Relaxed point defects in K4SbBi3O12 (P-1)

Each is one defect in a periodic cell, named by the atoms that it adds and removes. Nearby atoms may have rearranged, and its site needn't be the most stable one. Unless it was free, the lattice is the bulk crystal's, which may come from another functional.

O in place of one Bi atom (Bi11K16O49Sb4, charge +3, atomic moments summing to 1.7 μB), loosely relaxed in r2SCAN:
80
Lattice="7.0831 -1.4655 -8.5881 7.0865 -8.7188 0.0064 -10.7042 -8.7322 -0.0121" pbc="T T T"
O 4.455 -11.191 -8.59
O 6.069 -9.222 -8.587
O 4.251 -17.899 -8.531
O 0.787 -13.549 -8.412
Sb 2.376 -18.046 -7.864
Bi -1.252 -13.58 -7.878
Bi 7.802 -13.557 -7.88
Sb 4.184 -9.309 -7.945
K 3.48 -13.507 -7.774
O -1.495 -11.488 -7.672
O 4.048 -7.328 -7.701
K 5.342 -4.632 -7.675
O 2.191 -16.076 -7.578
O 7.448 -11.496 -7.598
K -0.201 -9.078 -7.57
K 8.912 -9.07 -7.616
O 2.354 -9.89 -7.237
O 11.308 -9.996 -7.125
O 7.648 -5.651 -7.045
O 5.925 -13.973 -6.666
O -4.184 -9.611 -5.969
O 4.669 -9.546 -6.012
O 1.504 -5.017 -5.919
O -0.733 -13.787 -5.838
O 3.006 -12.447 -5.369
O -0.673 -5.204 -5.376
K 1.475 -14.962 -5.339
K -1.976 -10.766 -5.251
Bi 2.845 -10.298 -5.264
O 8.413 -8.057 -5.263
K 3.696 -6.303 -5.259
O 4.812 -3.727 -5.294
K 7.084 -10.395 -5.209
Bi 4.679 -1.628 -5.104
Bi 8.217 -5.977 -5.032
O -0.951 -7.995 -4.87
O 5.971 -12.777 -4.651
O 0.811 -10.569 -4.614
O 6.217 -6.145 -4.411
O 2.663 -1.758 -4.444
O 2.428 -8.415 -4.238
O 0.822 -17.185 -4.143
O -2.762 -12.848 -4.042
O -1.209 -6.974 -3.985
Bi 4.026 -12.778 -3.559
Bi -1.193 -17.309 -3.496
Bi -4.796 -12.957 -3.526
O -4.914 -10.861 -3.351
O 3.854 -10.739 -3.401
Bi 0.623 -8.919 -3.364
K -3.621 -8.47 -3.45
O -1.294 -15.216 -3.326
K -0.114 -12.754 -3.295
K 5.351 -8.312 -3.31
K 1.786 -3.963 -3.338
O -0.104 -6.763 -3.185
O 2.353 -13.846 -2.861
O 4.094 -5.048 -2.733
O -1.229 -9.509 -2.572
O 7.659 -9.292 -2.637
O -2.357 -4.543 -1.685
O -4.255 -13.232 -1.509
O -7.839 -8.877 -1.457
O 1.096 -9.101 -1.383
O -3.9 -7.411 -1.051
K -1.914 -14.25 -1.011
K -5.461 -9.861 -0.981
O 1.26 -2.81 -1.018
O -0.608 -11.625 -0.863
K 3.644 -9.749 -0.899
O 4.936 -7.384 -0.924
Bi -4.219 -5.351 -0.788
K -0.042 -5.423 -0.764
Bi 4.651 -5.304 -0.698
Sb 1.093 -0.826 -0.735
Sb -0.751 -9.635 -0.617
O 2.663 -12.057 -0.078
O 2.62 -5.36 -0.131
O -0.786 -0.962 -0.078
O -6.224 -5.372 -0.045

O in place of one Bi atom (Bi11K16O49Sb4, charge -1), loosely relaxed in r2SCAN:
80
Lattice="7.0831 -1.4655 -8.5881 7.0865 -8.7188 0.0064 -10.7042 -8.7322 -0.0121" pbc="T T T"
O 4.226 -17.89 -8.572
O 4.458 -11.199 -8.543
O 6.082 -9.256 -8.501
O 0.802 -13.507 -8.396
Sb 2.349 -18.055 -7.897
Sb 4.184 -9.31 -7.864
Bi -1.238 -13.55 -7.845
Bi 7.784 -13.663 -7.741
K 8.83 -9.137 -7.691
O 4.052 -7.322 -7.659
K 5.255 -4.67 -7.715
O 2.151 -16.094 -7.569
K 3.669 -13.523 -7.582
O 7.391 -11.556 -7.573
O -1.526 -11.456 -7.624
K -0.116 -8.979 -7.512
O 11.29 -10.002 -7.134
O 2.362 -9.864 -7.149
O 7.648 -5.578 -6.988
O 5.868 -14.978 -6.883
O -4.184 -9.637 -6.013
O 4.66 -9.542 -5.943
O 1.4 -5.176 -5.929
O -0.689 -13.786 -5.811
O -1.255 -6.455 -5.438
K 1.603 -14.888 -5.318
O 2.902 -12.351 -5.335
O 8.449 -8.037 -5.267
O 4.922 -3.708 -5.296
K 7.052 -10.474 -5.24
O -1.011 -7.887 -5.19
K 3.583 -6.264 -5.24
K -1.936 -10.62 -5.141
Bi 2.785 -10.245 -5.102
Bi 4.706 -1.617 -5.102
O 4.446 -14.893 -4.994
Bi 8.256 -5.948 -4.989
O 0.666 -10.225 -4.594
O 2.702 -1.78 -4.403
O 6.094 -12.594 -4.281
O 6.26 -6.128 -4.312
O 0.831 -17.157 -4.189
O 2.568 -8.396 -4.104
O -2.709 -12.811 -4.01
Bi 4.251 -12.858 -3.665
Bi -1.171 -17.315 -3.495
Bi -4.753 -12.911 -3.486
K -3.5 -8.23 -3.469
K 1.523 -4.174 -3.473
Bi 0.538 -8.466 -3.364
K 5.299 -8.397 -3.368
O -1.254 -15.213 -3.304
O -4.875 -10.808 -3.341
O 3.783 -10.816 -3.316
K 0.155 -12.553 -3.215
O 2.524 -13.926 -2.95
O 0.501 -6.551 -2.942
O 4.1 -4.913 -2.696
O 7.676 -9.241 -2.624
O -1.289 -9.397 -2.541
O -2.364 -4.484 -1.603
O -4.225 -13.199 -1.457
O -7.803 -8.909 -1.452
O 1.046 -9.195 -1.428
K -1.839 -14.223 -0.983
K 3.53 -9.793 -0.968
O -3.863 -7.415 -0.999
O 4.928 -7.362 -0.958
O 1.309 -2.794 -1.008
K -5.331 -9.808 -0.915
K -0.106 -5.445 -0.759
Bi -4.152 -5.308 -0.835
O -0.684 -11.714 -0.749
Bi 4.653 -5.266 -0.678
Sb 1.112 -0.817 -0.728
Sb -0.735 -9.675 -0.636
O -6.191 -5.402 -0.234
O 2.599 -12.049 -0.098
O -0.789 -0.97 -0.097
O 2.649 -5.349 -0.022

O in place of one Bi atom (Bi11K16O49Sb4, charge +2, atomic moments summing to 0.8 μB), loosely relaxed in r2SCAN:
80
Lattice="7.0831 -1.4655 -8.5881 7.0865 -8.7188 0.0064 -10.7042 -8.7322 -0.0121" pbc="T T T"
O 6.04 -9.229 -8.562
O 4.239 -17.898 -8.534
O 4.448 -11.199 -8.544
O 0.789 -13.544 -8.414
Sb 2.36 -18.054 -7.872
Bi -1.254 -13.579 -7.885
Bi 7.814 -13.542 -7.899
Sb 4.162 -9.319 -7.9
K 3.52 -13.51 -7.747
O -1.508 -11.485 -7.664
O 4.024 -7.33 -7.677
K 5.312 -4.646 -7.698
O 2.178 -16.084 -7.575
O 7.439 -11.486 -7.62
K 8.887 -9.087 -7.643
K -0.195 -9.036 -7.478
O 2.348 -9.895 -7.178
O 11.296 -10.011 -7.134
O 7.643 -5.649 -7.052
O 5.978 -14.014 -6.68
O -4.194 -9.62 -5.98
O 4.657 -9.534 -5.971
O 1.581 -4.942 -5.978
O -0.73 -13.797 -5.848
O 2.992 -12.446 -5.36
O -0.596 -5.243 -5.398
K 1.49 -14.946 -5.331
O 8.419 -8.059 -5.271
O 4.833 -3.73 -5.3
K -1.961 -10.716 -5.221
K 7.073 -10.405 -5.234
Bi 2.831 -10.293 -5.183
K 3.669 -6.339 -5.238
Bi 4.674 -1.632 -5.106
Bi 8.219 -5.978 -5.039
O -0.919 -7.935 -4.915
O 6.049 -12.813 -4.703
O 0.791 -10.524 -4.591
O 6.223 -6.146 -4.397
O 2.663 -1.766 -4.431
O 0.818 -17.182 -4.161
O -2.758 -12.839 -4.063
O 2.474 -8.445 -4.139
O -1.323 -7 -3.913
Bi 4.092 -12.853 -3.592
Bi -1.191 -17.308 -3.499
Bi -4.788 -12.95 -3.524
O 3.95 -10.81 -3.399
Bi 0.522 -8.796 -3.405
K -3.592 -8.434 -3.442
K 1.745 -4.012 -3.37
O -1.293 -15.212 -3.333
K -0.08 -12.709 -3.29
O -4.926 -10.855 -3.346
K 5.342 -8.333 -3.323
O -0.116 -6.665 -3.242
O 2.382 -13.884 -2.873
O 4.096 -5.024 -2.729
O -1.294 -9.55 -2.55
O 7.661 -9.283 -2.638
O -2.35 -4.564 -1.662
O -4.24 -13.239 -1.506
O -7.839 -8.866 -1.454
O 1.04 -9.076 -1.418
K -1.881 -14.256 -1.004
K -5.441 -9.838 -0.954
K 3.581 -9.736 -0.969
O -3.916 -7.433 -1.018
O 1.274 -2.804 -1.032
O -0.633 -11.65 -0.854
O 4.931 -7.38 -0.934
K -0.048 -5.475 -0.792
Bi -4.206 -5.363 -0.796
Bi 4.655 -5.296 -0.698
Sb 1.096 -0.821 -0.736
Sb -0.77 -9.642 -0.639
O 2.659 -12.051 -0.139
O -6.213 -5.373 -0.056
O 2.625 -5.361 -0.127
O -0.791 -0.965 -0.093

O in place of one Bi atom (Bi11K16O49Sb4, charge -2, atomic moments summing to 0.9 μB), loosely relaxed in r2SCAN:
80
Lattice="7.0831 -1.4655 -8.5881 7.0865 -8.7188 0.0064 -10.7042 -8.7322 -0.0121" pbc="T T T"
O 4.22 -17.873 -8.58
O 4.463 -11.205 -8.557
O 6.106 -9.274 -8.477
O 0.798 -13.506 -8.425
Sb 2.348 -18.062 -7.897
Bi -1.237 -13.536 -7.863
Sb 4.202 -9.32 -7.869
Bi 7.687 -13.744 -7.744
K 8.825 -9.165 -7.72
O 4.085 -7.334 -7.656
K 5.212 -4.676 -7.717
O 2.119 -16.109 -7.553
K 3.682 -13.526 -7.575
O 7.355 -11.606 -7.576
O -1.507 -11.435 -7.637
K -0.159 -8.792 -7.385
O 5.916 -14.796 -7.301
O 2.358 -9.843 -7.156
O 11.294 -10.024 -7.136
O 7.638 -5.546 -7.006
O -4.18 -9.658 -6.013
O 1.428 -5.198 -5.959
O 4.659 -9.565 -5.941
O -0.687 -13.787 -5.834
K 1.633 -14.886 -5.286
O 2.907 -12.356 -5.335
K 7.052 -10.484 -5.291
O 8.438 -8.039 -5.298
K 3.567 -6.273 -5.259
O 4.923 -3.719 -5.295
K -1.903 -10.612 -5.132
Bi 2.774 -10.251 -5.109
O -1.305 -6.51 -5.129
Bi 4.703 -1.631 -5.104
O -1.069 -7.897 -4.987
Bi 8.251 -5.948 -5.018
O -2.647 -6.226 -4.711
O 0.676 -10.22 -4.587
O 2.692 -1.783 -4.423
O 6.263 -6.144 -4.317
O 0.826 -17.168 -4.209
O 6.09 -12.522 -4.223
O 2.573 -8.393 -4.127
O -2.725 -12.812 -4.033
Bi 4.249 -12.857 -3.637
Bi -1.181 -17.317 -3.523
Bi -4.763 -12.931 -3.483
K 1.505 -4.185 -3.537
O -1.231 -15.216 -3.364
K 5.269 -8.422 -3.374
K -3.536 -8.335 -3.404
K 0.21 -12.553 -3.266
O -4.912 -10.828 -3.32
O 3.746 -10.813 -3.305
Bi 0.549 -8.436 -3.343
O 2.516 -13.891 -2.934
O 0.641 -6.528 -2.875
O 4.093 -4.932 -2.697
O 7.669 -9.217 -2.631
O -1.275 -9.342 -2.529
O -2.365 -4.458 -1.575
O -4.231 -13.235 -1.461
O -7.805 -8.889 -1.478
O 1.073 -9.15 -1.415
K -1.807 -14.192 -1.08
O -3.816 -7.419 -1.004
O 4.921 -7.377 -0.954
O 1.327 -2.772 -1.027
O -0.589 -11.659 -0.928
K -5.357 -9.763 -0.867
K 3.507 -9.849 -0.944
Bi -4.156 -5.311 -0.825
K -0.128 -5.453 -0.749
Bi 4.642 -5.279 -0.677
Sb 1.123 -0.796 -0.736
Sb -0.712 -9.697 -0.649
O -6.162 -5.481 -0.319
O 2.563 -12.08 -0.077
O -0.774 -0.974 -0.096
O 2.643 -5.349 -0.006

O in place of one Sb atom (Bi12K16O49Sb3, charge +1), loosely relaxed in r2SCAN:
80
Lattice="7.0831 -1.4655 -8.5881 7.0865 -8.7188 0.0064 -10.7042 -8.7322 -0.0121" pbc="T T T"
O 0.755 -13.566 -8.571
O 9.632 -13.509 -8.573
O 6.023 -9.216 -8.56
O 9.844 -7.05 -8.575
O -2.709 -10.818 -8.493
O 6.52 -2.43 -8.304
O -2.779 -9.305 -8.132
Bi 9.361 -5 -8.114
Bi 7.621 -13.658 -7.938
Sb 4.133 -9.301 -7.915
K 3.586 -13.466 -7.754
Sb 2.292 -18.015 -7.658
O 3.959 -7.323 -7.667
K 5.247 -4.744 -7.737
O 7.308 -11.573 -7.632
K 8.759 -9.203 -7.622
K -0.037 -9.029 -7.63
O 2.211 -16.073 -7.474
O -1.937 -11.436 -7.526
O 7.571 -5.811 -7.172
O 5.872 -14.571 -7.128
O 11.29 -10.109 -7.074
O 2.378 -9.918 -7.12
O -0.821 -13.613 -6.109
O 4.712 -9.515 -6.009
O 1.163 -5.294 -5.95
O -4.215 -9.681 -5.828
O 3.101 -12.371 -5.373
K 1.549 -14.708 -5.293
K 6.98 -10.598 -5.272
O 8.278 -8.024 -5.291
K 3.537 -6.34 -5.261
O -0.496 -8.146 -5.243
Bi 8.181 -5.872 -5.199
O 4.78 -3.793 -5.246
K -1.822 -10.535 -5.066
Bi 2.935 -10.287 -5.101
Bi -0.647 -6.051 -5.103
Bi 4.677 -1.723 -5.015
O -2.667 -6.13 -4.493
O 0.923 -10.489 -4.433
O 6.257 -6.169 -4.387
O 2.636 -1.669 -4.415
O 0.93 -17.161 -4.275
O -2.819 -12.759 -4.192
O 6.207 -12.832 -4.229
O 2.67 -8.466 -4.019
Bi -1.069 -17.109 -3.755
O -1.066 -15.022 -3.698
Bi 4.191 -12.921 -3.609
Bi -4.779 -13.018 -3.486
Bi 0.617 -8.611 -3.464
K 1.842 -4.049 -3.469
O 4.139 -10.821 -3.395
K -3.565 -8.315 -3.412
K -0.026 -12.612 -3.288
O 0.483 -6.519 -3.334
O -5.032 -10.933 -3.221
K 5.647 -8.437 -3.248
O 2.341 -13.681 -2.841
O 4.145 -5.139 -2.689
O -1.252 -9.317 -2.639
O 8.271 -8.525 -2.17
O -8.05 -8.511 -1.628
O -2.396 -4.499 -1.584
O -4.161 -13.382 -1.497
O 1.025 -8.97 -1.421
K -1.812 -14.521 -1.128
K 3.458 -9.798 -1.061
O 1.261 -3.081 -1.145
O -0.654 -11.575 -1.012
O -3.99 -7.395 -1.004
K -0.081 -5.556 -0.994
K -5.529 -9.749 -0.93
O 5.122 -7.472 -0.838
Bi -4.229 -5.291 -0.823
Sb -0.781 -9.601 -0.723
Bi 4.714 -5.357 -0.67
O -6.267 -5.396 -0.296
O -2.676 -9.692 -0.084

O in place of one Sb atom (Bi12K16O49Sb3, charge +3), loosely relaxed in r2SCAN:
80
Lattice="7.0831 -1.4655 -8.5881 7.0865 -8.7188 0.0064 -10.7042 -8.7322 -0.0121" pbc="T T T"
O 9.64 -13.511 -8.565
O -2.731 -10.7 -8.477
O 6.037 -9.213 -8.489
O 0.844 -13.53 -8.351
O 6.542 -2.365 -8.293
O -2.789 -9.219 -8.152
Bi 7.63 -13.654 -7.948
Bi -1.194 -13.634 -7.902
Sb 4.133 -9.279 -7.882
Sb 2.261 -17.941 -7.672
K 3.609 -13.409 -7.666
K 8.765 -9.188 -7.668
O 3.993 -7.295 -7.681
K 5.147 -4.715 -7.705
O 7.34 -11.577 -7.638
K 0.009 -8.956 -7.592
O 2.178 -16.008 -7.491
O -1.893 -11.349 -7.539
O 7.617 -5.547 -7.19
O 5.871 -14.561 -7.13
O 11.28 -10.072 -7.124
O 2.366 -9.92 -7.113
O 4.651 -9.438 -5.959
O 1.162 -5.346 -5.977
O -0.764 -13.809 -5.858
O -4.239 -9.618 -5.852
K 1.714 -14.705 -5.26
O 3.096 -12.352 -5.344
K 6.875 -10.58 -5.337
O 8.209 -7.998 -5.32
K 3.486 -6.39 -5.322
O 4.723 -3.762 -5.251
O -0.542 -8.143 -5.224
Bi 2.881 -10.283 -5.086
Bi -0.662 -6.049 -5.105
Bi 8.093 -5.862 -5.121
Bi 4.659 -1.691 -5.079
K -1.862 -10.494 -4.99
O 9.656 -10.387 -4.595
O -2.673 -6.092 -4.502
O 0.877 -10.492 -4.406
O 6.15 -6.113 -4.439
O 0.852 -17.109 -4.339
O 6.229 -12.817 -4.229
O -2.855 -12.755 -4.147
O 2.619 -8.459 -4.007
Bi -1.112 -17.176 -3.835
K 1.856 -4.132 -3.72
Bi 4.217 -12.887 -3.592
Bi -4.847 -12.952 -3.49
O -1.439 -15.192 -3.362
O 4.131 -10.794 -3.392
Bi 0.573 -8.599 -3.447
K -3.578 -8.258 -3.396
K 5.313 -8.346 -3.366
K -0.003 -12.68 -3.264
O -5.083 -10.864 -3.271
O 0.463 -6.501 -3.33
O 2.376 -13.685 -2.835
O 4.103 -5.094 -2.678
O -1.291 -9.279 -2.6
O -8.302 -9.265 -1.837
O 1.476 -1.671 -1.834
O -2.37 -4.463 -1.57
O -4.23 -13.233 -1.491
O 2.126 -2.824 -1.455
O 1.005 -8.936 -1.412
K 3.404 -9.818 -1.068
O -0.668 -11.562 -1.011
O -3.987 -7.389 -0.979
K -0.085 -5.582 -0.969
K -1.863 -14.187 -0.947
K -5.343 -9.796 -0.883
O 5.122 -7.403 -0.863
Bi -4.213 -5.283 -0.824
Sb -0.784 -9.587 -0.701
Bi 4.698 -5.296 -0.676
O 0.817 -14.097 -0.334
O -2.668 -9.674 -0.036
O 2.69 -5.402 -0.045

O in place of one Sb atom (Bi12K16O49Sb3, charge -1), loosely relaxed in r2SCAN:
80
Lattice="7.0831 -1.4655 -8.5881 7.0865 -8.7188 0.0064 -10.7042 -8.7322 -0.0121" pbc="T T T"
O 4.191 -17.611 -8.56
O 4.545 -11.194 -8.582
O 9.741 -13.531 -8.478
O 0.788 -13.507 -8.385
O 6.08 -9.192 -8.443
Sb 2.445 -17.929 -8.018
Bi 7.719 -13.584 -7.887
K -0.35 -9.295 -7.86
Sb 4.184 -9.341 -7.828
K 5.404 -4.625 -7.775
Bi -1.235 -13.542 -7.695
O 7.5 -11.482 -7.659
O 1.943 -16.033 -7.576
K 3.492 -13.473 -7.644
O 4.001 -7.363 -7.556
K 8.985 -8.935 -7.525
O 11.443 -10.137 -7.351
O -1.287 -11.645 -7.201
O 5.887 -14.317 -7.08
O 2.389 -9.961 -7.118
O 7.646 -5.78 -6.966
O -4.163 -9.575 -6.092
O 4.711 -9.627 -5.928
O 1.171 -5.143 -5.858
O -0.646 -14.296 -5.805
O 4.955 -3.706 -5.382
K 1.766 -14.914 -5.276
O 3.003 -12.41 -5.29
K 7.065 -10.637 -5.264
O -0.451 -8.059 -5.289
K 3.536 -6.156 -5.222
Bi 4.75 -1.604 -5.25
K -1.943 -10.486 -5.065
Bi 2.856 -10.309 -5.082
Bi -0.637 -5.967 -5.079
O 8.217 -8.248 -4.977
Bi 8.21 -6.106 -4.94
O -2.655 -6.12 -4.467
O 2.74 -1.808 -4.547
O 0.786 -17.134 -4.43
O 0.872 -10.468 -4.337
O 6.196 -6.138 -4.304
O 6.145 -12.779 -4.158
O -2.692 -12.86 -4.135
O 2.629 -8.411 -4.12
Bi -4.724 -12.879 -3.563
Bi 4.139 -12.929 -3.538
O -4.818 -10.777 -3.468
Bi 0.601 -8.534 -3.48
Bi -1.064 -17.398 -3.42
K -0.02 -12.762 -3.406
K -3.643 -8.297 -3.401
O 3.973 -10.842 -3.325
K 5.449 -8.44 -3.328
O 0.455 -6.438 -3.295
O -1.357 -15.296 -3.217
K 1.708 -3.844 -3.155
O 4.102 -4.813 -2.776
O 2.338 -13.762 -2.731
O -1.247 -9.205 -2.581
O 7.606 -9.811 -2.477
O -7.469 -9.071 -1.627
O -4.251 -13.103 -1.518
O -2.389 -4.537 -1.532
O 1.065 -8.788 -1.431
O 0.56 -1.293 -1.066
K -1.851 -14.082 -0.969
O -0.443 -11.493 -1.049
K 3.431 -9.776 -1.01
O 4.883 -7.269 -1.047
K -5.205 -9.948 -0.944
O -3.871 -7.421 -0.946
K -0.09 -5.541 -0.871
O 0.737 -2.705 -0.837
Sb -0.669 -9.53 -0.696
Bi -4.193 -5.334 -0.707
Bi 4.608 -5.185 -0.748
O 6.212 -9.664 -0.476
O 2.498 -5.133 -0.303
O -6.216 -5.388 -0.111

O in place of one Sb atom (Bi12K16O49Sb3, charge -3), loosely relaxed in r2SCAN:
80
Lattice="7.0831 -1.4655 -8.5881 7.0865 -8.7188 0.0064 -10.7042 -8.7322 -0.0121" pbc="T T T"
O 4.543 -11.217 -8.57
O 4.104 -17.471 -8.489
O 9.729 -13.548 -8.519
O 6.073 -9.206 -8.459
O 0.777 -13.496 -8.421
Sb 2.388 -17.907 -7.926
Bi 7.699 -13.61 -7.932
K -0.448 -9.271 -7.938
Sb 4.18 -9.357 -7.827
Bi -1.238 -13.443 -7.663
O 7.514 -11.51 -7.723
K 9.048 -8.932 -7.659
K 5.351 -4.77 -7.7
K 3.434 -13.528 -7.636
O 3.994 -7.375 -7.554
O 1.812 -16.021 -7.526
O 11.391 -10.074 -7.261
O 5.867 -14.319 -7.111
O 2.378 -9.946 -7.132
O -1.049 -11.573 -7.048
O 7.65 -5.713 -6.928
O -4.188 -9.5 -6.004
O 4.698 -9.643 -5.932
O 1.172 -5.176 -5.911
O -0.616 -14.212 -5.79
K 7.117 -10.58 -5.394
O 5.052 -3.727 -5.388
O 2.972 -12.407 -5.294
O 8.413 -8.189 -5.284
O -0.463 -8.043 -5.299
K 1.711 -15 -5.206
K 3.523 -6.121 -5.157
Bi 4.738 -1.624 -5.19
Bi 2.83 -10.301 -5.087
Bi -0.64 -5.945 -5.1
K -1.99 -10.498 -5.016
Bi 8.25 -6.152 -4.963
O 2.782 -1.942 -4.617
O -2.663 -6.115 -4.484
O 0.739 -17.198 -4.332
O 0.854 -10.453 -4.321
O 6.212 -6.181 -4.291
O 6.129 -12.741 -4.219
O -2.662 -12.902 -4.085
O 2.611 -8.392 -4.143
Bi -4.698 -12.926 -3.556
Bi 4.132 -12.92 -3.557
K -0.014 -12.78 -3.468
Bi 0.586 -8.511 -3.492
O -4.771 -10.825 -3.429
Bi 9.487 -8.806 -3.403
K -3.685 -8.308 -3.408
O 3.92 -10.839 -3.308
K 5.532 -8.492 -3.263
O 0.43 -6.41 -3.293
O -1.416 -15.386 -3.221
O 7.726 -9.761 -3.053
K 1.639 -3.622 -2.964
O 4.083 -4.799 -2.785
O 2.338 -13.775 -2.745
O -1.274 -9.179 -2.585
O -7.458 -9.081 -1.636
O -2.378 -4.556 -1.554
O -4.271 -13.16 -1.495
O 1.061 -8.813 -1.452
K -1.86 -14.085 -1.058
O -0.473 -11.506 -1.099
K 3.484 -9.772 -0.951
O -3.846 -7.439 -0.957
O 4.848 -7.294 -1.003
K -5.243 -9.936 -0.944
K -0.072 -5.521 -0.827
Sb -0.683 -9.545 -0.72
Bi -4.19 -5.354 -0.727
Bi 4.556 -5.19 -0.747
O 0.711 -2.653 -0.572
O 0.462 -1.277 -0.635
O 2.479 -5.106 -0.306
O -6.225 -5.408 -0.154
O -0.875 -1.003 -0.025

O in place of one Sb atom (Bi12K16O49Sb3, charge +2, atomic moments summing to 0.9 μB), loosely relaxed in r2SCAN:
80
Lattice="7.0831 -1.4655 -8.5881 7.0865 -8.7188 0.0064 -10.7042 -8.7322 -0.0121" pbc="T T T"
O 9.659 -13.501 -8.572
O -2.743 -10.555 -8.568
O 6.024 -9.199 -8.517
O 6.547 -2.278 -8.412
O 4.189 -17.754 -8.273
O 0.879 -13.572 -8.28
Bi 7.648 -13.64 -7.946
Sb 4.128 -9.29 -7.89
Bi -1.241 -13.623 -7.839
Sb 2.232 -17.916 -7.704
K 3.585 -13.432 -7.668
O -1.954 -11.121 -7.652
O 3.978 -7.306 -7.67
K 5.206 -4.676 -7.729
O 7.344 -11.561 -7.639
K 8.758 -9.131 -7.623
K -0.031 -8.954 -7.645
O 2.129 -16.005 -7.46
O 5.879 -14.53 -7.133
O 11.271 -10.091 -7.127
O 2.36 -9.908 -7.108
O 7.529 -5.734 -7.079
O 4.669 -9.461 -5.972
O 1.18 -5.36 -5.981
O -4.222 -9.651 -5.898
O -0.794 -13.955 -5.771
K 1.703 -14.694 -5.276
O 3.119 -12.352 -5.344
K 6.895 -10.594 -5.316
K 3.539 -6.389 -5.296
O 4.766 -3.785 -5.256
O -0.523 -8.155 -5.247
O 8.127 -8.101 -5.198
Bi 2.9 -10.284 -5.086
Bi -0.655 -6.057 -5.116
Bi 8.051 -5.937 -5.073
Bi 4.69 -1.714 -5.091
K -1.865 -10.543 -5.026
O 9.702 -10.409 -4.585
O -2.665 -6.105 -4.503
O 0.886 -17.113 -4.374
O 0.896 -10.508 -4.392
O 6.127 -6.154 -4.313
O 6.24 -12.83 -4.225
O -2.859 -12.788 -4.127
O 2.631 -8.467 -4.003
Bi -1.07 -17.186 -3.828
K 1.87 -4.147 -3.75
Bi 4.229 -12.901 -3.591
Bi -4.839 -12.958 -3.455
Bi 0.575 -8.609 -3.458
O 4.142 -10.805 -3.382
K -3.586 -8.281 -3.408
O -1.461 -15.239 -3.302
K -0.025 -12.721 -3.289
O -5.052 -10.856 -3.277
K 5.383 -8.392 -3.295
O 0.456 -6.514 -3.337
O 2.384 -13.677 -2.831
O 4.078 -5.024 -2.659
O -1.285 -9.287 -2.612
O 1.533 -1.618 -1.898
O -8.191 -9.269 -1.849
O -2.35 -4.491 -1.57
O 2.111 -2.783 -1.553
O -4.234 -13.241 -1.469
O 0.998 -8.918 -1.413
K 3.398 -9.78 -1.06
K -1.863 -14.127 -0.971
O -0.633 -11.548 -1.021
O -3.995 -7.394 -0.981
K -0.037 -5.568 -0.959
K -5.377 -9.857 -0.868
O 5.013 -7.365 -0.86
Bi -4.201 -5.282 -0.82
Sb -0.785 -9.577 -0.704
Bi 4.659 -5.254 -0.645
O 0.83 -14.082 -0.326
O -2.667 -9.687 -0.037
O 2.659 -5.392 -0.041

O in place of one Sb atom (Bi12K16O49Sb3, charge -2, atomic moments summing to 0.9 μB), loosely relaxed in r2SCAN:
80
Lattice="7.0831 -1.4655 -8.5881 7.0865 -8.7188 0.0064 -10.7042 -8.7322 -0.0121" pbc="T T T"
O 4.543 -11.208 -8.579
O 4.128 -17.508 -8.507
O 9.727 -13.545 -8.5
O 6.075 -9.203 -8.453
O 0.776 -13.492 -8.416
Sb 2.404 -17.899 -7.942
Bi 7.701 -13.605 -7.914
K -0.421 -9.288 -7.925
Sb 4.179 -9.354 -7.828
Bi -1.234 -13.482 -7.67
O 7.51 -11.506 -7.7
K 5.362 -4.741 -7.705
K 3.446 -13.507 -7.64
K 9.045 -8.938 -7.624
O 3.991 -7.371 -7.555
O 1.848 -16.011 -7.538
O 11.422 -10.1 -7.283
O 5.87 -14.315 -7.091
O -1.154 -11.599 -7.105
O 2.38 -9.96 -7.125
O 7.658 -5.727 -6.94
O -4.184 -9.506 -6.02
O 4.697 -9.643 -5.93
O 1.169 -5.167 -5.892
O -0.619 -14.232 -5.789
O 5.014 -3.712 -5.382
O 2.985 -12.412 -5.29
K 7.098 -10.592 -5.349
O -0.46 -8.047 -5.294
K 1.732 -14.984 -5.213
O 8.375 -8.208 -5.214
K 3.518 -6.123 -5.171
Bi 4.736 -1.609 -5.195
Bi 2.837 -10.308 -5.085
Bi -0.637 -5.952 -5.086
K -1.985 -10.5 -5.027
Bi 8.245 -6.143 -4.953
O 2.758 -1.896 -4.601
O -2.655 -6.115 -4.465
O 0.756 -17.181 -4.333
O 0.86 -10.462 -4.329
O 6.206 -6.166 -4.314
O 6.134 -12.752 -4.191
O -2.668 -12.898 -4.093
O 2.611 -8.4 -4.146
Bi -4.706 -12.914 -3.562
Bi 4.133 -12.921 -3.546
Bi 0.59 -8.522 -3.49
Bi -1.184 -17.503 -3.404
K -0.02 -12.778 -3.445
O -4.776 -10.814 -3.442
K -3.665 -8.31 -3.405
O 3.931 -10.84 -3.309
K 5.462 -8.449 -3.288
O 0.44 -6.424 -3.29
O -1.411 -15.369 -3.207
O 7.686 -9.716 -2.957
K 1.661 -3.661 -2.992
O 4.087 -4.811 -2.783
O 2.337 -13.766 -2.736
O -1.26 -9.191 -2.585
O -7.49 -9.13 -1.623
O -4.269 -13.145 -1.504
O 1.067 -8.812 -1.451
O -2.386 -4.548 -1.543
O -0.463 -11.506 -1.076
K -1.862 -14.078 -1.029
K -5.234 -9.936 -0.956
K 3.475 -9.781 -0.958
O -3.86 -7.428 -0.953
O 4.849 -7.286 -1.002
K -0.079 -5.527 -0.839
Sb -0.676 -9.541 -0.711
Bi -4.195 -5.345 -0.717
Bi 4.57 -5.185 -0.748
O 0.478 -1.3 -0.732
O 0.694 -2.678 -0.633
O 2.481 -5.106 -0.3
O -0.845 -1.006 -0.175
O -6.224 -5.404 -0.137
